Relaxed surfaces of La2VTiO6 (P21/c)

Miller indices refer to the conventional cell with roughly a = 7.9 Å, b = 5.6 Å, c = 5.6 Å, beta = 90.1°. A slab's termination, or an adsorbate's site, needn't be the most stable one. Unless it was free, the lattice is the bulk crystal's, which may come from another functional.

A (001) slab (8 La, 24 O, 4 Ti and 4 V atoms), relaxed in r2SCAN:
40
Lattice="5.5617 0 0 0 7.8471 0 0 0 26.5345" pbc="T T F"
O 4.628 7.69 8.056
O 4.556 3.97 8.179
La 5.481 1.786 8.905
O 2.421 5.687 8.874
V 2.867 7.737 8.974
O 2.984 1.976 9.079
Ti 3.013 3.93 9.146
La 0.023 5.939 9.192
O 1.145 0.17 10.171
O 1.161 3.592 10.261
O 3.805 7.511 10.733
O 3.894 4.139 10.764
La 2.669 1.771 11.606
Ti 0.047 3.854 11.849
O 0.309 5.754 11.796
V 5.513 7.745 11.83
O 5.163 1.93 11.853
La 2.771 5.91 12.136
O 1.586 0.178 13.025
O 1.564 3.552 13.045
O 4.345 4.104 13.49
O 4.366 7.479 13.51
La 5.552 1.746 14.399
O 3.089 1.902 14.739
Ti 2.827 3.802 14.686
O 2.382 5.727 14.682
V 2.732 7.758 14.705
La 5.45 5.886 14.929
O 1.024 0.145 15.802
O 1.113 3.518 15.77
O 3.942 4.065 16.274
O 3.926 7.487 16.363
La 2.804 1.718 17.343
Ti 0.232 3.727 17.389
O 0.203 5.681 17.455
La 2.699 5.871 17.63
V 0.086 7.766 17.56
O 5.201 1.97 17.661
O 1.775 3.687 18.356
O 1.847 7.814 18.479

A (010) slab (8 La, 24 O, 4 Ti and 4 V atoms, net moment 0.4 μB), relaxed in r2SCAN:
40
Lattice="5.6033 0 0 0.0766 7.8467 0 0 0 26.4605" pbc="T T F"
O 4.69 0.03 8.071
O 4.673 3.838 8.199
O 2.656 5.744 8.663
La 0.128 1.82 9.038
La 0.086 5.965 8.953
V 2.982 7.795 8.965
Ti 3.097 3.98 9.129
O 2.731 2.076 9.202
O 1.258 7.644 10.194
O 1.259 4.13 10.32
O 3.979 4.248 10.733
O 3.918 7.637 10.723
O 5.46 2.021 11.434
V 5.54 0.013 11.818
La 2.918 1.884 11.811
Ti 0.059 3.919 11.842
La 2.61 6.019 11.813
O 0.084 5.835 12.193
O 1.576 0.303 12.996
O 1.564 3.602 13.058
O 4.363 3.602 13.403
O 4.378 0.302 13.463
O 2.886 5.832 14.263
V 2.739 0.012 14.639
La 0.12 1.883 14.64
Ti 2.862 3.917 14.609
La 5.413 6.019 14.641
O 2.656 2.023 15.027
O 1.177 4.248 15.723
O 1.118 7.634 15.734
O 4.053 4.13 16.136
O 4.059 7.642 16.262
O 5.533 2.076 17.253
Ti 0.296 3.978 17.327
La 2.928 1.819 17.417
La 2.886 5.965 17.502
V 0.179 7.793 17.491
O 5.457 5.743 17.792
O 1.869 3.837 18.259
O 1.886 0.03 18.386

A (21-1) slab (16 La, 48 O, 8 Ti and 8 V atoms, net moment 0.8 μB), relaxed in r2SCAN:
80
Lattice="7.8949 0 0 0.1132 11.1693 0 0 0 26.4899" pbc="T T F"
O 5.988 10.587 8.045
O 1.959 3.162 8.121
O 2.004 8.733 8.146
O 6.003 5.22 8.24
O 0.122 1.01 9.048
V 5.989 1.185 9.033
V 1.994 1.563 9.022
O 4.104 7.191 8.963
La 4.123 9.801 9.024
La 7.955 9.786 9.036
O 3.941 1.556 9.133
La 4.1 4.017 9.176
La 0.156 4.245 9.208
Ti 5.97 6.778 9.238
Ti 2.136 7.204 9.19
O 7.959 6.954 9.258
O 2.233 5.399 10.008
O 6.293 2.953 10.176
O 5.969 8.63 10.213
O 2.358 10.926 10.288
O 1.732 2.504 10.723
O 5.71 0.21 10.773
O 5.792 5.891 10.806
O 2.143 8.116 10.822
O 0.105 9.923 11.576
La 3.809 1.373 11.739
La 7.802 1.375 11.666
O 4.006 3.764 11.704
V 2.036 4.218 11.802
V 5.981 4.169 11.842
O 0.06 4.618 11.887
Ti 2.069 9.826 11.892
Ti 6.054 9.774 11.875
La 0.197 6.989 12.005
La 4.108 7.096 12.089
O 4.066 9.699 12.124
O 1.842 0.28 13.004
O 2.362 5.861 12.991
O 6.211 8.213 13.008
O 6.195 2.571 13.07
O 1.817 8.665 13.42
O 1.801 3.024 13.482
O 5.651 5.376 13.499
O 6.17 10.957 13.485
O 3.947 1.538 14.366
La 3.905 4.141 14.401
La 7.816 4.247 14.485
Ti 5.943 1.411 14.597
Ti 1.959 1.462 14.615
O 7.952 6.618 14.603
V 2.031 7.068 14.648
V 5.976 7.018 14.688
O 4.006 7.472 14.786
La 0.21 9.861 14.824
La 4.203 9.863 14.751
O 0.013 1.314 14.914
O 5.869 3.121 15.668
O 2.22 5.346 15.684
O 2.302 11.026 15.717
O 6.28 8.732 15.767
O 5.655 0.31 16.202
O 2.044 2.606 16.277
O 1.719 8.283 16.314
O 5.779 5.837 16.482
O 0.053 4.283 17.232
Ti 5.877 4.033 17.3
Ti 2.042 4.459 17.252
La 7.856 6.992 17.282
La 3.913 7.22 17.314
O 4.071 9.68 17.357
O 7.89 10.227 17.442
La 3.89 1.436 17.465
La 0.058 1.451 17.454
O 3.908 4.046 17.527
V 6.018 9.673 17.468
V 2.023 10.052 17.457
O 2.009 6.016 18.25
O 6.009 2.504 18.344
O 2.025 0.65 18.445
O 6.053 8.075 18.369

A (100) slab (8 La, 24 O, 4 Ti and 4 V atoms), relaxed in r2SCAN with the first 16 atoms held:
40
Lattice="5.5617 0 0 0 5.6033 0 0 0 29.7235" pbc="T T F"
V 2.781 0.077 12.041
V 0 2.878 12.041
O 3.917 1.731 12.318
O 4.426 4.533 12.318
La 5.524 0.294 13.922
La 2.818 3.096 13.922
O 2.408 0.042 14.057
O 0.373 2.844 14.057
O 4.02 1.669 15.667
O 4.323 4.47 15.667
Ti 2.781 0.115 15.965
Ti 0 2.917 15.965
O 1.239 1.363 16.263
O 1.542 4.165 16.263
O 3.154 0.187 17.873
O 5.189 2.989 17.873
O 4.176 1.41 8.077
O 4.168 4.212 8.077
Ti 5.482 2.796 8.278
Ti 2.861 5.598 8.278
O 1.381 1.403 8.435
O 1.401 4.205 8.435
La 2.727 2.752 10.041
La 0.055 5.553 10.041
O 3.082 0.059 10.088
O 5.261 2.86 10.088
O 1.133 1.218 11.782
O 1.649 4.02 11.782
La 2.75 2.721 17.974
La 0.031 5.523 17.974
O 1.1 1.267 19.629
O 1.681 4.069 19.629
V 2.805 0.165 19.909
V 5.537 2.967 19.909
O 3.845 1.884 20.17
O 4.497 4.686 20.17
La 0.11 0.453 21.656
La 2.671 3.255 21.656
O 0.378 2.8 21.997
O 2.403 5.602 21.997

A (211) slab (16 La, 48 O, 8 Ti and 8 V atoms, net moment 0.8 μB), relaxed in r2SCAN:
80
Lattice="7.8949 0 0 -0.0044 11.0927 0 0 0 26.4573" pbc="T T F"
O 5.892 2.282 8.027
O 1.946 0.325 8.134
O 2.153 5.94 8.108
O 5.947 7.854 8.143
O 0.134 4.132 8.711
La 4.028 1.432 9.028
La 0 1.552 8.98
V 6.043 4.022 8.995
O 0.178 9.337 9.037
V 1.996 4.288 9.051
La 4.089 6.742 9.138
La 0.166 6.823 9.069
Ti 5.999 9.441 9.108
O 3.992 9.848 9.121
Ti 2.014 9.895 9.151
O 3.98 4.125 9.309
O 6.266 0.09 10.076
O 1.822 2.58 10.158
O 6.193 5.749 10.238
O 2.255 8.02 10.188
O 6.253 3.021 10.704
O 1.836 5.295 10.747
O 1.856 10.757 10.749
O 5.831 8.512 10.785
O 4.054 1.359 11.392
V 6.02 1.325 11.798
V 2.089 1.376 11.817
La 4.176 3.993 11.773
O 4.044 6.541 11.779
Ti 2.081 6.907 11.842
La 3.949 9.789 11.814
La 0.184 3.953 11.874
Ti 6.018 6.83 11.861
O 0.105 7.181 11.87
La 7.794 9.763 11.869
O 0.103 1.319 12.199
O 2.291 3.009 13.015
O 6.217 5.221 12.986
O 2.352 8.405 13.018
O 5.731 10.782 12.991
O 5.765 2.552 13.439
O 5.825 7.948 13.443
O 2.385 0.175 13.467
O 1.899 5.736 13.472
O 0.118 9.639 14.258
La 0.323 1.194 14.588
La 4.168 1.168 14.644
O 0.117 3.777 14.588
Ti 2.099 4.127 14.597
Ti 6.036 4.05 14.615
La 0.038 7.004 14.583
V 6.028 9.581 14.64
O 4.073 4.416 14.678
La 3.941 6.964 14.684
V 2.097 9.632 14.66
O 4.063 9.598 15.066
O 6.261 0.2 15.708
O 2.285 2.445 15.672
O 6.281 5.662 15.711
O 1.864 7.936 15.754
O 1.924 5.208 16.219
O 5.862 2.937 16.269
O 6.295 8.377 16.3
O 1.851 10.867 16.382
O 4.137 6.832 17.148
O 4.125 1.109 17.336
Ti 6.103 1.062 17.307
Ti 2.118 1.516 17.35
La 4.028 4.216 17.32
O 0.044 1.62 17.42
La 0.056 4.135 17.388
V 6.12 6.669 17.407
La 4.089 9.525 17.429
V 2.074 6.935 17.463
La 0.222 9.405 17.477
O 0.087 6.825 17.747
O 2.169 3.103 18.314
O 5.964 5.017 18.349
O 6.171 10.632 18.323
O 2.225 8.675 18.43
